Relaxed structures from a DFT study of these cases:
- a Ga vacancy with added H near the interface of amorphous HfO2 on amorphous InGa3Zn2O8
- a Ga vacancy near the interface of amorphous HfO2 on amorphous InGa3Zn2O8

They can include metastable forms and reference structures, such as a clean host or a free molecule. Learned potentials proposed many of the starting structures, and made any amorphous part.

A periodic cell (Ga29Hf40In10O160Zn20, charge +1), relaxed in r2SCAN:
259
Lattice="11 0 0 0 11 0 0 0 25.96" pbc="T T T"
Ga 0.86 4.878 0.2
O 0.605 1.352 0.358
Ga 1.809 9.37 0.54
O 4.291 0.019 0.662
O 4.502 5.766 0.719
O 0.59 8.019 0.776
O 10.252 5.848 0.941
O 3.454 8.489 0.905
Zn 4.755 1.922 0.994
In 9.71 2.477 1.077
O 7.659 10.005 1.318
Zn 7.253 0.889 1.724
O 1.816 5.536 1.688
O 7.163 5.892 1.682
Zn 7.074 7.996 1.77
In 9.756 9.876 1.808
O 1.002 10.383 1.9
Ga 1.37 1.322 2.111
O 6.21 2.646 2.136
Zn 5.706 4.604 2.086
Ga 4.495 9.805 2.096
O 3.129 2.051 2.162
Ga 0.477 6.797 2.271
O 9.042 7.827 2.272
O 0.554 3.062 2.36
O 9.296 0.907 2.463
O 8.865 3.739 2.55
Ga 8.872 5.617 2.502
In 3.438 6.81 2.451
Zn 2.602 3.866 2.671
O 5.224 8.106 2.832
O 5.735 0.096 3.012
O 1.661 7.887 3.165
O 4.215 4.935 3.347
O 3.301 10.18 3.449
Zn 7.541 2.868 3.637
O 10.547 5.815 3.552
Zn 3.991 1.024 3.694
Ga 1.45 9.702 3.703
Ga 0.129 4.086 3.88
O 10.288 9.683 3.943
O 1.143 0.789 4.031
O 8.102 6.102 4.217
In 9.03 7.987 4.426
In 10.053 0.825 4.486
O 1.869 4.284 4.529
Ga 6.709 10.699 4.5
Ga 5.442 7.922 4.682
O 7.081 8.932 4.668
O 3.447 6.949 4.834
O 7.99 1.024 4.947
O 10.21 2.97 5.022
O 6.56 3.585 5.082
Ga 3.417 5.098 5.109
O 3.647 1.929 5.291
Ga 7.175 5.228 5.493
O 1.604 9.428 5.579
O 5.859 6.473 5.697
O 5.883 0.264 6.047
In 1.861 1.193 6.019
Zn 5.034 2.897 6.134
Ga 2.74 8.106 6.06
O 4.554 8.756 6.289
O 9.659 7.963 6.375
O 10.752 0.326 6.518
Zn 10.98 9.318 6.659
Ga 7.469 1.152 6.796
Ga 10.413 3.409 6.794
O 4.019 4.533 6.751
O 7.965 5.209 7.18
O 10.556 5.169 7.151
Ga 4.732 10.405 7.155
O 3.029 0.048 7.443
O 0.97 2.569 7.351
Zn 5.613 7.298 7.372
O 6.29 2.353 7.583
O 9.049 2.351 7.615
Ga 9.15 6.624 7.557
O 2.006 7.538 7.642
O 8.294 10.787 7.825
Ga 9.943 0.626 8.213
O 7.378 7.582 8.239
Zn 0.806 6.008 8.266
In 7.611 3.748 8.616
Ga 4.077 4.696 8.629
O 0.339 9.924 8.664
O 5.769 10.236 8.655
O 4.499 6.771 8.839
Ga 7.466 9.364 8.799
Ga 2.163 10.381 8.925
Zn 1.689 2.606 9.045
O 10.261 7.049 8.964
O 3.664 2.893 9.116
Zn 5.42 1.816 9.213
O 5.826 4.657 9.314
Ga 2.837 7.48 9.339
O 2.365 5.469 9.422
O 3.42 9.25 9.642
Ga 10.674 8.586 9.877
O 1.893 0.781 10.05
O 9.886 1.034 10.066
In 6.301 6.591 10.074
O 8.926 9.286 10.09
O 7.211 2.366 10.174
O 1.342 7.837 10.492
O 6.492 8.716 10.499
O 7.928 5.138 10.613
Ga 4.95 9.925 10.571
O 4.894 0.771 10.681
O 1.203 3.157 10.852
O 10.161 4.655 10.883
Ga 8.283 1.125 10.991
Zn 0.411 0.294 11.143
Ga 1.983 4.792 11.143
In 3.312 1.988 11.209
O 9.198 5.597 11.234
O 3.599 4.026 11.656
Ga 7.957 9.088 11.654
Zn 7.285 3.637 11.803
O 10.969 9.478 11.835
O 5.21 6.602 11.856
O 7.643 10.839 12.176
In 10.441 3.008 12.264
Ga 1.064 7.913 12.355
O 4.785 9.498 12.363
O 8.417 2.181 12.549
O 1.643 6.002 12.459
Ga 4.753 5.038 12.578
O 2.989 0.926 12.938
O 0.112 1.133 12.895
O 7.762 7.966 13.027
Zn 5.8 8.035 13.092
O 6.064 3.928 13.184
O 10.659 7.289 13.451
Zn 10.348 10.284 13.471
O 1.18 3.489 13.642
Zn 3.533 10.138 13.574
O 2.321 8.417 13.687
O 9.641 4.288 13.785
Hf 0.32 5.405 13.964
Hf 7.426 0.878 14.129
Hf 1.735 1.666 14.262
O 4.157 5.334 14.348
Zn 9.009 7.497 14.454
O 8.896 10.678 14.726
Hf 3.288 7.104 14.834
O 5.789 1.946 14.918
O 5.091 7.97 14.913
O 0.496 10.643 14.995
Hf 5.301 3.872 15.199
O 8.58 2.146 15.329
O 6.155 10.563 15.252
O 1.699 5.845 15.361
O 3.099 10.694 15.432
O 3.278 2.595 15.529
O 7.035 4.967 15.645
Hf 8.874 4.172 15.722
O 10.017 5.907 15.658
O 0.718 1.846 16.025
Hf 9.992 0.829 16.114
O 8.058 7.976 16.05
Hf 4.666 0.769 16.253
Hf 6.251 8.861 16.426
Hf 1.428 9.529 16.39
O 2.808 7.931 16.603
O 0.009 8.029 16.755
O 10.97 4.008 16.97
Hf 0.577 6.076 17.061
Hf 1.926 2.974 17.24
O 5.25 4.039 17.198
O 10.322 10.351 17.48
O 5.517 7.262 17.593
O 6.038 1.259 17.671
O 8.428 4.277 17.695
O 4.904 9.876 17.694
Hf 6.787 5.593 17.84
Hf 9.161 8.471 17.759
O 3.53 1.806 17.936
O 9.546 1.766 17.891
O 7.542 9.715 17.925
O 2.153 4.872 17.993
O 2.16 10.198 18.01
Hf 3.719 8.168 18.486
O 8.24 6.85 18.635
O 1.091 1.88 18.729
Hf 5.298 2.839 18.887
Hf 10.079 3.621 18.861
O 10.745 5.772 18.89
O 1.716 7.604 19.036
Hf 6.517 0.025 19.28
Hf 10.151 0.416 19.286
Hf 2.731 0.556 19.447
O 6.136 4.749 19.504
O 3.871 6.465 19.649
O 10.141 8.465 19.556
O 6.984 2.106 19.843
Hf 1.803 5.686 19.921
O 4.701 0.983 20.045
O 3.417 9.485 20.096
O 8.433 10.831 20.138
O 8.879 4.521 20.222
O 0.727 3.98 20.332
O 0.83 10.804 20.251
Hf 9.465 6.489 20.448
O 9.894 2.092 20.453
O 4.174 3.474 20.462
Hf 0.947 8.791 20.569
O 6.197 9.795 20.943
O 2.395 1.653 21.209
Hf 4.745 5.357 21.21
Hf 7.644 3.314 21.315
O 0.408 6.808 21.267
O 8.077 7.702 21.307
Hf 0.579 2.366 21.53
O 2.672 5.636 21.742
Hf 8.151 9.642 21.831
Hf 4.427 9.089 21.898
O 10.297 9.493 21.95
O 6.642 4.932 22.019
O 5.318 7.216 22.011
Hf 4.233 2.068 22.076
O 2.317 8.463 22.131
O 9.143 5.71 22.429
O 4.251 0.006 22.543
O 6.245 2.186 22.518
O 4.248 4.026 22.926
Hf 7.256 6.701 22.947
O 8.716 2.855 22.959
O 0.48 3.531 23.133
Hf 1.645 6.791 23.094
O 0.437 0.979 23.225
O 7.228 8.733 23.489
O 8.7 10.785 23.501
Hf 10.694 10.195 23.767
Hf 9.653 4.433 23.899
O 3.181 1.754 24.049
O 0.33 8.231 23.958
O 4.288 8.955 24.027
Hf 7.109 2.231 24.422
O 3.115 6.398 24.401
O 0.321 5.823 24.516
O 5.806 5.997 24.462
Hf 3.92 10.89 24.574
O 6.07 0.34 24.68
Hf 1.262 2.221 24.666
O 8.512 6.54 24.696
Hf 4.142 4.518 24.826
O 1.91 10.314 24.938
O 8.048 3.933 25.106
Hf 7.501 10.006 25.155
O 5.427 3.033 25.409
Hf 10.195 7.39 25.402
Hf 4.65 7.486 25.366
O 10.678 3.525 25.524
O 2.329 3.858 25.489
O 9.618 9.444 25.527
Zn 7.2 5.502 25.796
O 8.208 1.278 25.875
O 6.314 8.409 25.941

A periodic cell (Ga29Hf40In10O160Zn20, net moment 1 μB), relaxed in r2SCAN:
259
Lattice="11 0 0 0 11 0 0 0 25.96" pbc="T T T"
O 6.364 8.401 0.02
Ga 0.904 4.842 0.246
O 0.709 1.355 0.37
Ga 1.924 9.372 0.599
O 4.428 0.016 0.692
O 4.621 5.769 0.73
O 0.532 8.177 0.919
O 3.565 8.488 0.939
Zn 4.916 1.915 0.979
O 10.382 5.871 0.994
In 9.788 2.485 1.095
O 7.829 9.975 1.308
O 1.95 5.618 1.665
O 7.303 5.894 1.705
Zn 7.432 0.865 1.752
Zn 7.186 8.024 1.788
In 9.919 9.829 1.832
Zn 5.856 4.584 2.001
O 1.219 10.439 1.975
Ga 1.541 1.366 2.073
O 3.29 2.096 2.135
Ga 4.664 9.853 2.148
O 6.356 2.668 2.225
O 0.727 3.163 2.272
Ga 0.667 6.872 2.322
O 9.111 7.812 2.383
O 9.493 0.891 2.454
Zn 2.723 3.921 2.542
In 3.65 6.819 2.467
Ga 9.004 5.706 2.565
O 9.073 3.799 2.657
O 5.404 8.16 2.882
O 5.974 0.118 3.003
O 1.907 7.955 3.19
O 4.368 4.859 3.253
O 3.545 10.367 3.528
O 10.735 5.899 3.598
Zn 4.379 1.235 3.67
Zn 7.653 2.991 3.733
Ga 1.732 9.81 3.738
Ga 0.21 4.127 3.794
O 1.317 0.941 4.008
O 10.412 9.723 4.003
O 8.268 6.117 4.332
In 10.22 0.857 4.505
In 9.149 8.033 4.526
O 1.99 4.181 4.566
Ga 6.893 10.795 4.566
O 3.769 6.821 4.742
Ga 5.662 7.918 4.745
O 7.245 9.027 4.767
O 8.144 1.187 4.876
O 4.069 2.54 5.043
O 10.444 3.016 5.038
Ga 3.701 4.891 5.014
O 6.965 3.633 5.427
In 2.15 1.967 5.636
O 1.776 9.371 5.552
Ga 7.497 5.353 5.79
O 5.917 0.587 5.912
O 6.138 6.581 5.914
Ga 2.924 8.017 5.855
O 4.673 8.861 6.173
Zn 5.288 3.062 6.442
O 9.879 7.992 6.445
O 10.93 0.484 6.521
Zn 0.098 9.463 6.518
Ga 7.605 1.568 6.696
Ga 10.558 3.536 6.798
O 3.993 4.611 6.859
Ga 4.701 10.601 6.9
O 3.067 0.489 6.983
O 1.338 3.027 7.23
O 10.973 5.265 7.162
O 2.257 7.158 7.3
Zn 1.89 5.198 7.407
O 8.336 5.445 7.456
Zn 5.846 7.578 7.514
O 8.329 10.995 7.513
O 9.207 2.567 7.591
Ga 9.792 6.625 7.657
O 6.551 2.537 7.878
Ga 9.943 0.78 8.067
Ga 2.155 10.653 8.376
O 0.535 9.784 8.472
O 5.61 10.693 8.482
O 7.32 8.184 8.564
Zn 2.228 2.594 8.84
O 3.407 9.366 8.844
Ga 7.335 9.993 8.775
Ga 4.457 4.816 8.859
O 4.757 6.866 8.92
In 7.909 4.006 9.04
Ga 3.041 7.45 8.962
O 4.12 2.947 9.211
Zn 5.609 1.551 9.273
O 2.64 5.343 9.259
O 10.323 7.256 9.295
O 6.123 4.912 9.553
O 2.238 0.815 9.753
O 10.213 0.95 9.817
Ga 0.422 8.618 9.87
O 7.674 0.03 10.242
In 6.671 6.999 10.326
O 1.932 7.67 10.372
Ga 4.239 10.035 10.413
O 1.497 3.148 10.592
O 8.342 5.528 10.64
O 8.241 2.868 10.731
O 4.894 0.763 10.907
O 5.726 9.019 10.903
Zn 0.758 1.307 10.954
Ga 1.964 4.893 10.97
O 8.429 8.416 11.128
Ga 8.876 1.229 11.202
In 3.538 2.332 11.314
In 9.8 6.805 11.325
O 3.605 4.393 11.734
O 0.162 8.761 11.747
O 3.092 9.641 11.832
Ga 6.795 10.393 11.76
O 0.708 5.829 11.934
Zn 7.814 4.175 12.114
O 6.079 6.624 12.293
Ga 2.025 8.189 12.277
O 10.498 0.879 12.408
O 8.277 9.199 12.376
O 7.638 0.883 12.671
Ga 4.866 5.312 12.705
O 2.459 1.28 12.752
O 3.433 6.982 12.801
Zn 10.094 9.998 12.869
Zn 5.268 8.287 12.952
O 6.144 3.923 13.055
O 5.574 10.321 13.213
Zn 3.62 10.755 13.301
O 9.539 6.54 13.356
O 0.828 3.428 13.454
O 9.218 4.233 13.599
Hf 0.146 5.199 13.808
Hf 0.919 1.59 14.035
O 1.737 8.251 14.226
Hf 6.637 0.673 14.451
O 4.366 5.148 14.575
Zn 8.331 6.569 14.785
Hf 3.331 6.894 14.848
O 0.082 10.605 14.842
O 4.89 1.864 14.943
O 5.079 7.937 14.929
O 10.169 2.093 15.136
Hf 5.771 3.739 15.095
O 2.894 10.506 15.054
O 1.606 5.637 15.181
O 8.112 10.564 15.168
O 7.463 2.427 15.261
O 7.287 5.094 15.634
O 2.096 1.956 15.71
O 10.034 5.523 15.652
Hf 9.008 3.695 15.818
O 5.517 10.483 15.77
Hf 1.441 9.38 15.957
Hf 9.57 0.433 16.057
O 7.937 7.804 16.136
Hf 3.984 0.659 16.374
Hf 6.167 8.744 16.534
O 2.74 7.784 16.658
O 10.948 7.864 16.659
Hf 0.577 5.966 16.935
O 10.936 3.752 17.041
O 5.446 3.917 17.132
Hf 1.761 2.93 17.382
O 10.393 10.187 17.448
O 5.434 7.02 17.508
O 2.504 10.444 17.554
O 5.707 1.056 17.714
O 8.398 4.082 17.708
Hf 9.183 8.34 17.723
O 9.335 1.591 17.779
Hf 6.8 5.485 17.801
O 2.152 4.871 17.931
O 7.64 9.687 17.883
O 3.419 1.966 18.062
O 5.105 9.432 18.255
Hf 3.704 7.943 18.477
O 0.868 1.656 18.627
O 8.242 6.734 18.646
Hf 5.28 2.752 18.829
O 10.727 5.645 18.833
Hf 9.987 3.481 18.888
O 1.68 7.517 19.064
Hf 10.093 0.296 19.173
Hf 6.421 10.853 19.229
Hf 2.665 0.404 19.406
O 6.161 4.654 19.526
O 10.131 8.342 19.549
O 3.836 6.305 19.649
O 6.923 2.001 19.813
Hf 1.754 5.591 19.891
O 4.587 0.867 20.092
O 3.195 9.398 20.091
O 0.801 10.642 20.105
O 8.405 10.729 20.132
O 0.75 3.817 20.234
O 8.885 4.436 20.276
O 9.856 1.968 20.417
Hf 9.457 6.434 20.409
O 4.192 3.394 20.469
Hf 0.965 8.682 20.58
O 6.167 9.755 21.026
O 2.311 1.575 21.169
Hf 4.741 5.267 21.21
Hf 7.55 3.248 21.264
O 0.399 6.694 21.274
O 8.063 7.658 21.285
Hf 0.515 2.28 21.523
O 2.646 5.532 21.729
Hf 8.139 9.602 21.815
Hf 4.383 9.036 21.875
Hf 4.199 1.972 22.009
O 6.635 4.887 22.039
O 5.294 7.168 21.994
O 10.314 9.413 21.96
O 2.32 8.365 22.173
O 9.142 5.704 22.45
O 6.211 2.134 22.526
O 4.19 10.945 22.553
O 8.704 2.829 22.913
O 4.246 3.969 22.933
Hf 7.272 6.668 22.928
O 0.487 3.49 23.104
Hf 1.671 6.692 23.092
O 0.46 0.929 23.253
O 7.261 8.681 23.512
O 8.724 10.756 23.49
Hf 10.711 10.131 23.748
Hf 9.679 4.394 23.857
O 0.417 8.189 24.006
O 4.353 8.928 24.017
O 3.216 1.721 24.065
Hf 7.162 2.208 24.391
O 3.167 6.359 24.412
O 0.358 5.778 24.537
O 5.86 5.979 24.468
Hf 1.312 2.204 24.65
Hf 3.99 10.867 24.587
O 6.147 0.317 24.678
O 8.572 6.583 24.722
Hf 4.19 4.493 24.804
O 2.02 10.283 24.992
O 8.078 3.946 25.062
Hf 7.567 9.955 25.146
O 5.504 3.032 25.427
Hf 10.266 7.357 25.424
Hf 4.715 7.474 25.355
O 10.709 3.511 25.518
O 2.375 3.842 25.51
O 9.668 9.412 25.492
Zn 7.285 5.529 25.799
O 8.266 1.33 25.907

A periodic cell (Ga29Hf40In10O160Zn20, net moment 1 μB), relaxed in r2SCAN:
259
Lattice="11 0 0 0 11 0 0 0 25.96" pbc="T T T"
O 6.349 8.431 0.032
Ga 0.91 4.859 0.243
O 0.704 1.374 0.381
Ga 1.911 9.396 0.596
O 4.406 0.038 0.687
O 4.619 5.785 0.75
O 0.521 8.203 0.93
O 3.548 8.503 0.939
Zn 4.914 1.934 0.982
O 10.382 5.893 1.005
In 9.791 2.503 1.094
O 7.836 9.994 1.311
Zn 7.425 0.889 1.722
O 1.942 5.632 1.673
O 7.307 5.909 1.711
Zn 7.196 8.041 1.781
In 9.918 9.843 1.839
Zn 5.843 4.608 2.005
O 1.211 10.46 1.983
Ga 1.536 1.388 2.078
O 3.287 2.111 2.133
Ga 4.647 9.858 2.122
O 6.373 2.696 2.212
O 0.731 3.183 2.293
Ga 0.66 6.892 2.324
O 9.11 7.837 2.41
O 9.501 0.91 2.457
In 3.637 6.827 2.459
Zn 2.72 3.932 2.571
Ga 9.007 5.736 2.568
O 9.101 3.824 2.673
O 5.399 8.175 2.859
O 5.954 0.137 2.966
O 1.894 7.971 3.206
O 4.361 4.867 3.278
O 3.537 10.351 3.525
O 10.737 5.934 3.617
Zn 4.325 1.211 3.67
Zn 7.656 3.02 3.715
Ga 1.713 9.827 3.74
Ga 0.191 4.155 3.797
O 1.318 0.978 4.018
O 10.415 9.744 4.031
O 8.28 6.135 4.34
In 10.228 0.896 4.5
Ga 6.903 10.808 4.499
O 1.976 4.218 4.595
In 9.165 8.042 4.56
O 3.753 6.846 4.728
Ga 5.653 7.952 4.704
O 7.246 9.046 4.755
O 8.152 1.196 4.851
O 4.023 2.503 5.038
Ga 3.678 4.941 5.037
O 10.435 3.089 5.089
O 6.969 3.652 5.412
O 1.766 9.406 5.56
In 2.099 2.023 5.676
Ga 7.473 5.382 5.777
Ga 2.898 8.037 5.819
O 5.93 0.593 5.859
O 6.119 6.617 5.866
O 4.659 8.88 6.149
Zn 5.293 3.058 6.359
O 10.964 0.55 6.508
O 9.835 8.029 6.519
Zn 0.091 9.489 6.527
Ga 7.587 1.52 6.66
Ga 10.5 3.652 6.841
O 4.076 4.607 6.844
Ga 4.698 10.626 6.842
O 3.082 0.525 6.994
O 1.306 3.163 7.253
O 2.24 7.162 7.266
O 10.825 5.354 7.428
Zn 5.862 7.643 7.441
Zn 1.752 5.269 7.527
O 8.216 5.498 7.476
O 8.369 10.989 7.493
O 9.167 2.589 7.573
O 6.513 2.478 7.842
Ga 9.599 6.752 7.839
Ga 9.972 0.812 8.046
O 0.576 9.84 8.45
Ga 2.203 10.698 8.408
O 5.651 10.678 8.402
O 7.314 8.161 8.598
Ga 7.351 9.998 8.741
Ga 4.45 4.786 8.798
O 4.729 6.874 8.814
Zn 2.17 2.691 8.88
In 7.835 3.855 8.931
Ga 3.015 7.481 8.921
O 3.437 9.388 8.879
Zn 5.479 1.501 9.198
O 4.103 2.953 9.185
O 2.67 5.365 9.287
O 6.148 4.921 9.524
O 9.978 7.631 9.47
O 2.2 0.899 9.744
O 10.232 1.049 9.785
Ga 0.417 8.709 9.876
O 9.254 5.196 10.087
In 6.36 6.964 10.227
O 7.76 10.951 10.241
O 1.868 7.675 10.287
Ga 4.27 9.983 10.486
O 1.514 3.23 10.65
O 8.233 2.911 10.76
O 8.4 5.902 10.842
O 4.846 0.739 10.857
O 5.822 8.991 10.856
Zn 0.761 1.372 10.98
Ga 2.028 4.955 11.075
Ga 8.902 1.23 11.165
In 3.546 2.334 11.33
In 9.47 7.619 11.649
O 3.713 4.393 11.695
O 0.202 8.944 11.739
Ga 6.973 10.276 11.811
O 3.131 9.485 11.853
O 1.025 6.071 12.136
O 6.18 6.613 12.263
Ga 1.99 7.99 12.265
O 10.485 0.991 12.406
O 8.469 9.27 12.363
Zn 7.886 3.623 12.516
O 7.63 0.953 12.632
O 2.467 1.237 12.736
Ga 4.935 5.298 12.738
O 3.586 6.959 12.798
Zn 5.275 8.252 13.009
O 6.103 3.836 13.109
Zn 10.108 10.146 13.071
O 5.633 10.27 13.164
Zn 3.583 10.672 13.285
O 0.871 3.514 13.406
O 9.722 6.849 13.47
O 9.223 4.197 13.74
Hf 0.054 5.288 13.795
Hf 0.932 1.713 14.012
O 1.803 8.211 14.214
Hf 6.643 0.656 14.44
O 4.379 5.107 14.59
Zn 8.395 6.513 14.79
O 0.112 10.577 14.834
Hf 3.333 6.847 14.855
O 4.905 1.827 14.97
O 5.104 7.884 14.964
O 2.963 10.452 15.066
O 8.163 10.591 15.123
O 10.225 2.059 15.176
Hf 5.765 3.712 15.169
O 1.591 5.633 15.177
O 7.469 2.409 15.255
O 2.126 1.956 15.687
O 7.267 5.088 15.664
O 10.038 5.545 15.707
Hf 9.046 3.677 15.767
O 5.574 10.453 15.757
Hf 1.477 9.35 15.939
Hf 9.602 0.415 16.081
O 7.967 7.781 16.145
Hf 4.023 0.61 16.386
Hf 6.197 8.701 16.541
O 2.772 7.748 16.664
O 10.994 7.866 16.674
Hf 0.608 5.958 16.939
O 10.963 3.741 17.041
O 5.433 3.911 17.181
Hf 1.784 2.913 17.37
O 5.471 7.004 17.549
O 10.407 10.168 17.465
O 2.508 10.417 17.551
O 5.734 1.042 17.714
O 8.422 4.074 17.71
Hf 9.211 8.32 17.719
O 9.35 1.572 17.793
Hf 6.841 5.457 17.823
O 2.179 4.847 17.939
O 7.665 9.673 17.88
O 3.436 1.933 18.053
O 5.112 9.433 18.238
Hf 3.731 7.925 18.482
O 0.895 1.637 18.621
O 8.262 6.724 18.666
O 10.752 5.635 18.846
Hf 5.286 2.723 18.852
Hf 9.998 3.474 18.875
O 1.707 7.499 19.073
Hf 10.108 0.282 19.185
Hf 6.443 10.835 19.22
Hf 2.672 0.392 19.398
O 6.215 4.599 19.57
O 10.152 8.327 19.558
O 3.862 6.284 19.655
O 6.937 1.975 19.823
Hf 1.775 5.571 19.894
O 4.595 0.865 20.092
O 3.217 9.385 20.092
O 0.819 10.627 20.11
O 8.416 10.713 20.132
O 0.775 3.805 20.242
O 8.922 4.427 20.299
O 9.88 1.955 20.414
Hf 9.476 6.429 20.419
O 4.187 3.394 20.475
Hf 0.982 8.669 20.576
O 6.173 9.745 21.017
O 2.32 1.555 21.172
Hf 7.538 3.267 21.242
Hf 4.75 5.265 21.226
O 0.414 6.687 21.286
O 8.075 7.656 21.298
Hf 0.529 2.274 21.52
O 2.661 5.538 21.74
Hf 8.144 9.601 21.815
Hf 4.393 9.037 21.875
Hf 4.201 1.969 22.008
O 5.296 7.17 22.005
O 10.318 9.414 21.963
O 6.641 4.898 22.068
O 2.328 8.369 22.18
O 6.211 2.144 22.525
O 9.151 5.721 22.477
O 4.209 10.947 22.556
O 8.701 2.836 22.901
O 4.248 3.97 22.942
Hf 7.277 6.679 22.94
O 0.499 3.488 23.108
Hf 1.676 6.699 23.093
O 0.461 0.936 23.261
O 7.239 8.699 23.51
O 8.725 10.761 23.489
Hf 10.715 10.138 23.747
Hf 9.693 4.378 23.84
O 0.428 8.2 24.015
O 4.342 8.934 24.025
O 3.218 1.726 24.063
Hf 7.163 2.226 24.381
O 3.167 6.362 24.425
O 0.358 5.788 24.543
O 5.858 5.989 24.487
Hf 3.991 10.874 24.585
O 6.152 0.333 24.691
Hf 1.318 2.208 24.654
O 8.552 6.642 24.746
Hf 4.192 4.501 24.805
O 2.011 10.308 24.993
O 8.086 3.964 25.052
Hf 7.57 9.963 25.139
O 5.509 3.047 25.43
Hf 10.267 7.37 25.422
Hf 4.713 7.483 25.356
O 10.716 3.528 25.524
O 2.379 3.849 25.517
O 9.67 9.427 25.493
Zn 7.297 5.537 25.804
O 8.276 1.356 25.905
